Relaxed structures: P-3m1 PtSe2(0001) on Pbcn AlTaO4(010)

7 cells of PtSe2(0001) on 4 of AlTaO4(010), with [1-540] along [001]; the film is strained by +4.4% and −3.8% in the plane and +0.1% along its normal. The learned potential PET-MAD placed the film on the substrate, for up to three pairs of terminations. DFT then relaxed up to 6 Å on each side of the interface, with the rest of the substrate held and the rest of the film rigid, and the same atoms of each slab alone.

The interface (32 Al, 128 O, 21 Pt, 42 Se and 32 Ta atoms), relaxed in r2SCAN+rVV10:
255
Lattice="0 9.4976 0 -8.925 -4.7488 0 0 0 50.4" pbc="T T F"
O -5.641 -2.246 6.745
O -7.745 -0.127 6.744
O -3.282 -0.127 6.744
O -5.641 2.503 6.745
O -1.179 2.503 6.745
O -7.745 4.622 6.744
O -3.282 4.622 6.744
O -1.179 7.251 6.745
Al -4.462 1.188 7.106
Al 0 1.188 7.106
Al -4.462 5.936 7.106
Al 0 5.936 7.106
Ta -6.694 -1.187 7.927
Ta -2.231 -1.187 7.927
Ta -6.694 3.562 7.927
Ta -2.231 3.562 7.927
O -7.96 -2.663 8.286
O -5.427 0.291 8.287
O -0.965 0.291 8.287
O -7.96 2.085 8.286
O -3.498 2.085 8.286
O -5.427 5.04 8.287
O -0.965 5.04 8.287
O -3.498 6.834 8.286
O -5.701 -2.028 9.665
O -7.687 -0.345 9.665
O -3.224 -0.345 9.665
O -5.701 2.721 9.665
O -1.238 2.721 9.665
O -7.687 4.404 9.665
O -3.224 4.404 9.665
O -1.238 7.47 9.665
Ta -4.463 1.187 9.966
Ta -0.001 1.187 9.966
Ta -4.463 5.936 9.966
Ta -0.001 5.936 9.966
Al -6.694 -1.188 11.033
Al -2.232 -1.188 11.033
Al -6.694 3.561 11.033
Al -2.232 3.561 11.033
O -7.735 -2.731 11.171
O -5.65 0.355 11.173
O -1.188 0.355 11.173
O -7.735 2.018 11.171
O -3.273 2.018 11.171
O -5.65 5.104 11.173
O -1.188 5.104 11.173
O -3.273 6.766 11.171
Al -6.694 -3.562 12.538
O -5.655 -2.011 12.45
O -7.732 -0.363 12.45
O -3.27 -0.363 12.45
Al -6.694 1.187 12.538
Al -2.231 1.187 12.538
O -5.655 2.737 12.45
O -1.193 2.737 12.45
O -7.732 4.386 12.45
O -3.27 4.386 12.45
Al -2.231 5.936 12.538
O -1.193 7.486 12.45
Ta -4.463 -1.187 13.702
Ta -4.463 3.562 13.702
Ta 0 3.562 13.702
Ta 0 8.31 13.702
O -7.704 -2.762 13.915
O -5.683 0.387 13.915
O -1.221 0.387 13.915
O -7.704 1.987 13.915
O -3.242 1.987 13.915
O -5.683 5.136 13.915
O -1.221 5.136 13.915
O -3.242 6.736 13.915
O -5.473 -1.987 15.329
O -7.915 -0.387 15.329
O -3.452 -0.387 15.329
O -5.473 2.762 15.329
O -1.01 2.762 15.329
O -7.915 4.362 15.329
O -3.452 4.362 15.329
O -1.01 7.51 15.329
Ta -6.694 -3.562 15.543
Ta -6.694 1.187 15.543
Ta -2.231 1.187 15.543
Ta -2.231 5.936 15.543
Al -4.463 -1.187 16.707
Al -4.463 3.562 16.707
Al 0 3.562 16.707
Al 0 8.31 16.707
O -7.886 -2.737 16.794
O -5.501 0.363 16.794
O -1.039 0.363 16.794
O -7.886 2.011 16.794
O -3.424 2.011 16.794
O -5.501 5.112 16.794
O -1.039 5.112 16.794
O -3.424 6.76 16.794
O -5.501 -2.011 18.08
O -7.886 -0.363 18.08
O -3.424 -0.363 18.08
O -5.501 2.737 18.08
O -1.039 2.737 18.08
O -7.886 4.386 18.08
O -3.424 4.386 18.08
O -1.039 7.486 18.08
Al -4.463 1.187 18.167
Al 0 1.187 18.167
Al -4.463 5.936 18.167
Al 0 5.936 18.167
Ta -6.694 -1.187 19.331
Ta -2.231 -1.187 19.331
Ta -6.694 3.562 19.331
Ta -2.231 3.562 19.331
O -7.915 -2.762 19.545
O -5.473 0.387 19.545
O -1.01 0.387 19.545
O -7.915 1.987 19.545
O -3.452 1.987 19.545
O -5.473 5.136 19.545
O -1.01 5.136 19.545
O -3.452 6.736 19.545
O -5.683 -1.987 20.958
O -7.704 -0.387 20.958
O -3.242 -0.387 20.958
O -5.683 2.762 20.958
O -1.221 2.762 20.958
O -7.704 4.362 20.958
O -3.242 4.362 20.958
O -1.221 7.51 20.958
Ta -4.463 1.187 21.172
Ta 0 1.187 21.172
Ta -4.463 5.936 21.172
Ta 0 5.936 21.172
Al -6.694 -1.187 22.336
Al -2.231 -1.187 22.336
Al -6.694 3.562 22.336
Al -2.231 3.562 22.336
O -7.732 -2.737 22.424
O -5.655 0.363 22.424
O -1.193 0.363 22.424
O -7.732 2.011 22.424
O -3.27 2.011 22.424
O -5.655 5.112 22.424
O -1.193 5.112 22.424
O -3.27 6.76 22.424
O -5.652 -2.015 23.696
O -7.737 -0.356 23.702
O -3.273 -0.354 23.695
O -5.651 2.732 23.702
O -1.187 2.735 23.702
O -7.736 4.391 23.695
O -3.275 4.389 23.702
O -1.191 7.478 23.695
Al -6.694 -3.561 23.83
Al -6.694 1.188 23.83
Al -2.23 1.191 23.83
Al -2.233 5.933 23.83
Ta -4.462 -1.184 24.913
Ta -4.465 3.562 24.928
Ta 0 3.565 24.928
Ta -0.002 8.309 24.913
O -7.691 -2.729 25.187
O -5.702 0.361 25.197
O -1.238 0.354 25.188
O -7.687 2.016 25.198
O -3.224 2.014 25.197
O -5.698 5.104 25.187
O -1.238 5.111 25.197
O -3.228 6.771 25.188
O -5.427 -2.068 26.567
O -7.969 -0.309 26.604
O -3.511 -0.311 26.584
O -5.41 2.679 26.604
O -0.952 2.67 26.59
O -7.97 4.452 26.565
O -3.507 4.454 26.588
O -0.959 7.439 26.581
Ta -6.698 -3.557 26.904
Ta -6.692 1.187 26.901
Ta -2.227 1.176 26.902
Ta -2.239 5.952 26.903
Al -4.484 -1.2 27.797
Al -8.91 3.579 27.793
Al -4.446 3.577 27.826
Al -0.015 3.551 27.828
O -7.724 -2.521 28.11
O -1.191 0.132 28.108
O -5.638 0.154 28.108
O -7.75 2.228 28.09
O -3.259 2.224 28.088
O -5.669 4.895 28.081
O -1.191 4.917 28.077
O -3.288 6.985 28.114
Se -5.418 -2.13 30.519
Se -0.333 3.267 30.532
Se -4.158 3.913 30.536
Se -8.015 4.564 30.51
Se -2.941 0.514 30.554
Se -6.725 1.247 30.613
Se -1.583 6.702 30.578
Pt -7.152 -0.853 31.846
Pt -0.797 1.158 31.793
Pt -2.043 4.579 31.811
Pt -5.882 5.243 31.775
Pt -3.337 -1.534 31.882
Pt -4.614 1.847 31.875
Pt -8.435 2.539 31.912
Se -7.607 -2.974 33.081
Se -8.901 0.439 33.15
Se -2.478 2.491 33.11
Se -6.319 3.216 33.149
Se -3.8 5.85 33.113
Se -5.088 -0.221 33.156
Se -1.259 8.636 33.156
Se -5.594 -2.383 35.798
Se -3.044 0.331 35.798
Se -6.869 1.009 35.798
Se -0.494 3.044 35.798
Se -4.319 3.723 35.798
Se -8.144 4.401 35.798
Se -1.769 6.436 35.798
Pt -3.493 -1.741 37.1
Pt -7.318 -1.063 37.1
Pt -0.943 0.972 37.1
Pt -4.768 1.651 37.1
Pt -8.593 2.329 37.1
Pt -2.218 4.364 37.1
Pt -6.043 5.043 37.1
Se -7.767 -3.135 38.402
Se -5.217 -0.421 38.402
Se -2.667 2.292 38.402
Se -6.492 2.971 38.402
Se -0.117 5.006 38.402
Se -3.942 5.684 38.402
Se -1.392 8.398 38.402
Se -5.732 -2.559 41.093
Se -3.182 0.154 41.093
Se -7.007 0.832 41.093
Se -0.632 2.868 41.093
Se -4.457 3.546 41.093
Se -8.282 4.225 41.093
Se -1.907 6.26 41.093
Pt -3.637 -1.927 42.379
Pt -7.462 -1.249 42.379
Pt -1.087 0.787 42.379
Pt -4.912 1.465 42.379
Pt -8.737 2.143 42.379
Pt -2.362 4.178 42.379
Pt -6.187 4.857 42.379
Se -7.915 -3.328 43.687
Se -5.365 -0.614 43.687
Se -2.815 2.099 43.687
Se -6.64 2.778 43.687
Se -0.265 4.813 43.687
Se -4.09 5.491 43.687
Se -1.54 8.205 43.687

The strained slab of P-3m1 PtSe2(0001) alone (21 Pt and 42 Se atoms), relaxed in r2SCAN+rVV10:
63
Lattice="0 9.4976 0 -8.925 -4.7488 0 0 0 26.88" pbc="T T F"
Se -5.451 -2.169 6.858
Se -2.901 0.544 6.858
Se -6.726 1.223 6.858
Se -0.351 3.258 6.858
Se -4.176 3.937 6.858
Se -8.001 4.615 6.858
Se -1.626 6.65 6.858
Pt -3.355 -1.535 8.163
Pt -7.18 -0.856 8.163
Pt -0.805 1.179 8.163
Pt -4.63 1.857 8.163
Pt -8.455 2.535 8.163
Pt -2.08 4.571 8.163
Pt -5.905 5.249 8.163
Se -7.635 -2.937 9.45
Se -5.085 -0.224 9.45
Se -8.91 0.455 9.45
Se -2.535 2.49 9.45
Se -6.36 3.168 9.45
Se -3.81 5.882 9.45
Se -1.26 8.595 9.45
Se -5.597 -2.364 12.133
Se -3.047 0.35 12.133
Se -6.872 1.028 12.133
Se -0.497 3.064 12.133
Se -4.322 3.742 12.133
Se -8.147 4.42 12.133
Se -1.772 6.455 12.133
Pt -3.496 -1.722 13.435
Pt -7.321 -1.044 13.435
Pt -0.946 0.992 13.435
Pt -4.771 1.67 13.435
Pt -8.596 2.349 13.435
Pt -2.221 4.384 13.435
Pt -6.046 5.062 13.435
Se -7.769 -3.115 14.737
Se -5.219 -0.402 14.737
Se -2.669 2.312 14.737
Se -6.494 2.99 14.737
Se -0.119 5.025 14.737
Se -3.944 5.704 14.737
Se -1.394 8.417 14.737
Se -5.735 -2.54 17.428
Se -3.185 0.173 17.428
Se -7.01 0.852 17.428
Se -0.635 2.887 17.428
Se -4.46 3.565 17.428
Se -8.285 4.244 17.428
Se -1.91 6.279 17.428
Pt -3.64 -1.908 18.714
Pt -7.465 -1.229 18.714
Pt -1.09 0.806 18.714
Pt -4.915 1.484 18.714
Pt -8.74 2.163 18.714
Pt -2.365 4.198 18.714
Pt -6.19 4.876 18.714
Se -7.918 -3.309 20.022
Se -5.368 -0.595 20.022
Se -2.818 2.119 20.022
Se -6.643 2.797 20.022
Se -0.268 4.832 20.022
Se -4.093 5.511 20.022
Se -1.543 8.224 20.022
